Relaxed structures: P63/mmc Co(0001) on Pnma ScAlO3(110)

8 cells of Co(0001) on 1 of ScAlO3(110), with [11-20] along [001]; the film is strained by +4.0% and −0.1% in the plane and −2.1% along its normal. The learned potential PET-MAD placed the film on the substrate, for up to three pairs of terminations. DFT then relaxed up to 6 Å on each side of the interface, with the rest of the substrate held and the rest of the film rigid, and the same atoms of each slab alone.

The interface (Al18Co48O54Sc18), relaxed in r2SCAN+rVV10:
138
Lattice="4.9255 0 0 0 8.8816 0 0 0 44.8" pbc="T T F"
O 1.853 6.829 7.116
Sc 0.083 6.394 7.609
O 4.201 8.263 7.559
O 3.869 4.434 7.706
Al 2.651 7.757 8.368
Al 0.103 3.493 8.601
O 1.282 2.21 8.712
Sc 0.035 0.516 9.088
O 0.82 5.021 9.218
O 3.518 6.539 9.427
Sc 2.766 4.671 9.524
O 1.039 7.615 9.482
O 2.977 0.311 9.56
O 3.895 2.799 9.817
Al 2.361 1.868 10.381
Al 0.09 6.303 10.492
O 0.885 0.933 11.025
O 1.83 3.464 11.22
Sc 2.368 8.005 11.245
O 4.013 4.973 11.437
O 1.533 6.104 11.599
O 4.342 7.624 11.691
Sc 4.799 3.058 11.808
O 3.37 1.282 11.983
Al 2.453 4.769 12.517
Al 4.916 0.327 12.56
O 1.522 8.266 13.121
Sc 0.104 6.443 13.315
O 0.585 1.919 13.428
O 3.404 3.487 13.587
O 0.941 4.528 13.633
O 3.048 6.096 13.792
Sc 2.567 1.573 13.905
O 3.984 8.63 14.098
Al 0 3.24 14.666
Al 2.463 7.68 14.666
O 0.941 6.73 15.234
Sc 2.359 4.907 15.427
O 1.878 0.383 15.54
O 3.984 1.951 15.699
O 1.522 2.992 15.745
O 4.34 4.56 15.904
Sc 4.822 0.036 16.017
O 3.404 7.094 16.211
Al 2.463 1.703 16.778
Al 0 6.144 16.778
O 1.522 5.194 17.346
Sc 0.104 3.37 17.539
O 0.585 7.729 17.652
O 3.404 0.415 17.812
O 0.941 1.456 17.857
O 3.048 3.023 18.016
Sc 2.567 7.382 18.13
O 3.984 5.558 18.323
Al 0 0.167 18.891
Al 2.463 4.608 18.891
O 0.941 3.658 19.458
Sc 2.359 1.834 19.652
O 1.878 6.193 19.765
O 3.984 7.76 19.924
O 1.522 8.802 19.97
O 4.34 1.488 20.129
Sc 4.822 5.846 20.242
O 3.404 4.022 20.435
Al 0.015 3.074 20.994
Al 2.468 7.529 21.02
O 1.556 2.119 21.572
Sc 0.116 0.363 21.794
O 0.592 4.671 21.857
O 3.402 6.203 21.984
O 0.918 7.326 22.123
Sc 2.568 4.29 22.294
O 3.066 8.83 22.294
O 4.056 2.468 22.531
Al 4.875 5.993 23.061
Al 2.558 1.532 23.172
O 0.999 0.639 23.813
O 1.945 3.096 23.94
Sc 2.241 7.688 23.963
O 3.938 4.651 24.091
O 1.493 5.744 24.106
O 4.183 7.284 24.392
Sc 4.904 2.741 24.487
O 3.568 1.097 24.717
Al 2.353 4.457 25.088
Al 4.837 8.829 25.251
Sc 0.064 5.934 25.814
O 1.302 7.765 25.788
O 0.801 4.012 25.931
O 3.107 5.232 26.512
Co 0.702 8.116 27.742
Co 4.379 1.431 27.832
Co 1.938 1.486 27.934
Co 0.666 3.643 27.873
Co 3.153 3.682 27.95
Co 3.161 8.178 27.969
Co 1.873 5.904 28.069
Co 4.239 5.897 28.153
Co 1.847 0.017 29.816
Co 4.354 0.024 29.833
Co 0.663 2.224 29.815
Co 3.132 2.217 29.844
Co 1.883 4.417 29.87
Co 4.393 4.392 29.903
Co 0.621 6.723 29.885
Co 3.064 6.731 29.96
Co 1.891 1.42 31.876
Co 4.354 1.418 31.883
Co 0.659 3.616 31.905
Co 3.115 3.635 31.886
Co 1.878 5.844 31.898
Co 4.345 5.85 31.893
Co 0.658 8.087 31.901
Co 3.123 8.11 31.895
Co 0.656 2.198 33.84
Co 3.119 2.198 33.84
Co 1.887 4.418 33.84
Co 4.35 4.418 33.84
Co 0.656 6.639 33.84
Co 3.119 6.639 33.84
Co 1.887 8.859 33.84
Co 4.35 8.859 33.84
Co 1.887 1.458 35.799
Co 4.35 1.458 35.799
Co 0.656 3.678 35.799
Co 3.119 3.678 35.799
Co 1.887 5.898 35.799
Co 4.35 5.898 35.799
Co 0.656 8.119 35.799
Co 3.119 8.119 35.799
Co 0.656 2.198 37.759
Co 3.119 2.198 37.759
Co 1.887 4.418 37.759
Co 4.35 4.418 37.759
Co 0.656 6.639 37.759
Co 3.119 6.639 37.759
Co 1.887 8.859 37.759
Co 4.35 8.859 37.759

The strained slab of P63/mmc Co(0001) alone (Co48), relaxed in r2SCAN+rVV10:
48
Lattice="4.9255 0 0 0 8.8816 0 0 0 23.04" pbc="T T F"
Co 1.909 1.44 6.628
Co 4.372 1.44 6.628
Co 0.678 3.66 6.628
Co 3.141 3.66 6.628
Co 1.909 5.88 6.628
Co 4.372 5.88 6.628
Co 0.678 8.101 6.628
Co 3.141 8.101 6.628
Co 1.909 0.009 8.524
Co 4.372 0.009 8.524
Co 0.678 2.229 8.524
Co 3.141 2.229 8.524
Co 1.909 4.45 8.524
Co 4.372 4.45 8.524
Co 0.678 6.67 8.524
Co 3.141 6.67 8.524
Co 1.909 1.417 10.556
Co 4.372 1.417 10.556
Co 0.678 3.637 10.556
Co 3.14 3.637 10.556
Co 1.909 5.858 10.556
Co 4.372 5.858 10.556
Co 0.678 8.078 10.556
Co 3.14 8.078 10.556
Co 0.678 2.199 12.5
Co 3.14 2.199 12.5
Co 1.909 4.42 12.5
Co 4.372 4.42 12.5
Co 0.678 6.64 12.5
Co 3.14 6.64 12.5
Co 1.909 8.861 12.5
Co 4.372 8.861 12.5
Co 1.909 1.459 14.459
Co 4.372 1.459 14.459
Co 0.678 3.68 14.459
Co 3.14 3.68 14.459
Co 1.909 5.9 14.459
Co 4.372 5.9 14.459
Co 0.678 8.12 14.459
Co 3.14 8.12 14.459
Co 0.678 2.199 16.418
Co 3.14 2.199 16.418
Co 1.909 4.42 16.418
Co 4.372 4.42 16.418
Co 0.678 6.64 16.418
Co 3.14 6.64 16.418
Co 1.909 8.861 16.418
Co 4.372 8.861 16.418

The interface (Al18Co48O54Sc18), relaxed in r2SCAN+rVV10:
138
Lattice="4.9255 0 0 0 8.8816 0 0 0 44.8" pbc="T T F"
O 2.222 8.846 7.05
Sc 2.658 1.879 7.234
O 4.632 1.795 7.396
O 3.269 3.928 7.668
Al 4.838 3.369 8.39
Al 2.444 7.834 8.42
O 1.549 2.369 8.885
O 0.601 4.911 9.023
Sc 0.146 0.689 9.118
O 3.297 6.521 9.227
O 0.899 7.657 9.289
Sc 2.523 4.582 9.444
O 3.107 0.279 9.509
O 4.035 2.71 9.889
Al 4.898 6.27 10.198
Al 2.482 1.861 10.471
O 0.993 0.883 10.977
O 1.874 3.455 11.228
Sc 2.352 7.919 11.181
O 3.973 5.014 11.334
O 1.473 6.071 11.417
O 4.327 7.622 11.572
Sc 4.834 3.153 11.759
O 3.418 1.281 11.951
Al 2.46 4.788 12.424
Al 4.923 0.325 12.479
O 1.522 8.266 13.033
Sc 0.104 6.443 13.227
O 0.585 1.919 13.34
O 3.404 3.487 13.499
O 0.941 4.528 13.545
O 3.048 6.096 13.704
Sc 2.567 1.573 13.817
O 3.984 8.63 14.01
Al 0 3.24 14.578
Al 2.463 7.68 14.578
O 0.941 6.73 15.146
Sc 2.359 4.907 15.339
O 1.878 0.383 15.452
O 3.984 1.951 15.611
O 1.522 2.992 15.657
O 4.34 4.56 15.816
Sc 4.822 0.036 15.929
O 3.404 7.094 16.123
Al 2.463 1.703 16.69
Al 0 6.144 16.69
O 1.522 5.194 17.258
Sc 0.104 3.37 17.451
O 0.585 7.729 17.565
O 3.404 0.415 17.724
O 0.941 1.456 17.769
O 3.048 3.023 17.928
Sc 2.567 7.382 18.042
O 3.984 5.558 18.235
Al 0 0.167 18.803
Al 2.463 4.608 18.803
O 0.941 3.658 19.37
Sc 2.359 1.834 19.564
O 1.878 6.193 19.677
O 3.984 7.76 19.836
O 1.522 8.802 19.881
O 4.34 1.488 20.041
Sc 4.822 5.846 20.154
O 3.404 4.022 20.347
Al 0.005 3.087 20.896
Al 2.468 7.505 20.946
O 1.51 2.142 21.45
Sc 0.099 0.265 21.635
O 0.609 4.669 21.806
O 3.456 6.227 21.935
O 0.953 7.291 22.034
O 3.052 8.843 22.128
Sc 2.582 4.378 22.207
O 3.94 2.532 22.392
Al 2.469 1.55 22.911
Al 0.019 6.054 23.168
O 0.927 0.704 23.518
O 1.88 3.161 23.943
Sc 2.384 7.756 23.918
O 4.032 4.669 24.044
O 1.627 5.818 24.116
Sc 4.823 2.763 24.225
O 4.309 7.399 24.322
O 3.423 1.009 24.446
Al 0.029 0.06 25.024
Al 2.516 4.587 24.967
O 1.592 8.367 25.728
O 0.302 1.723 25.926
Sc 2.309 1.571 26.083
O 2.854 3.619 26.351
Co 1.618 8.197 27.82
Co 4.05 3.79 28.038
Co 0.279 1.598 28.055
Co 1.647 3.794 28.064
Co 0.398 6.013 28.084
Co 2.882 6.047 28.158
Co 4.076 8.207 28.168
Co 2.82 1.421 28.419
Co 0.443 0.157 29.97
Co 0.387 4.604 29.984
Co 2.844 4.579 30.018
Co 1.626 6.827 29.977
Co 4.122 6.767 30.05
Co 2.85 0.03 30.141
Co 1.571 2.419 30.06
Co 4.1 2.427 30.077
Co 2.847 1.565 32.048
Co 2.856 6.012 32.04
Co 0.385 1.545 32.055
Co 1.625 3.79 32.062
Co 4.091 3.802 32.057
Co 0.405 5.995 32.057
Co 1.608 8.212 32.081
Co 4.101 8.225 32.06
Co 0.392 0.126 34.009
Co 2.855 0.126 34.009
Co 1.624 2.347 34.009
Co 4.087 2.347 34.009
Co 0.392 4.567 34.009
Co 2.855 4.567 34.009
Co 1.624 6.787 34.009
Co 4.087 6.787 34.009
Co 0.392 1.607 35.968
Co 2.855 1.607 35.968
Co 1.624 3.827 35.968
Co 4.087 3.827 35.968
Co 0.392 6.047 35.968
Co 2.855 6.047 35.968
Co 1.624 8.268 35.968
Co 4.087 8.268 35.968
Co 0.392 0.126 37.927
Co 2.855 0.126 37.927
Co 1.624 2.347 37.927
Co 4.087 2.347 37.927
Co 0.392 4.567 37.927
Co 2.855 4.567 37.927
Co 1.624 6.787 37.927
Co 4.087 6.787 37.927
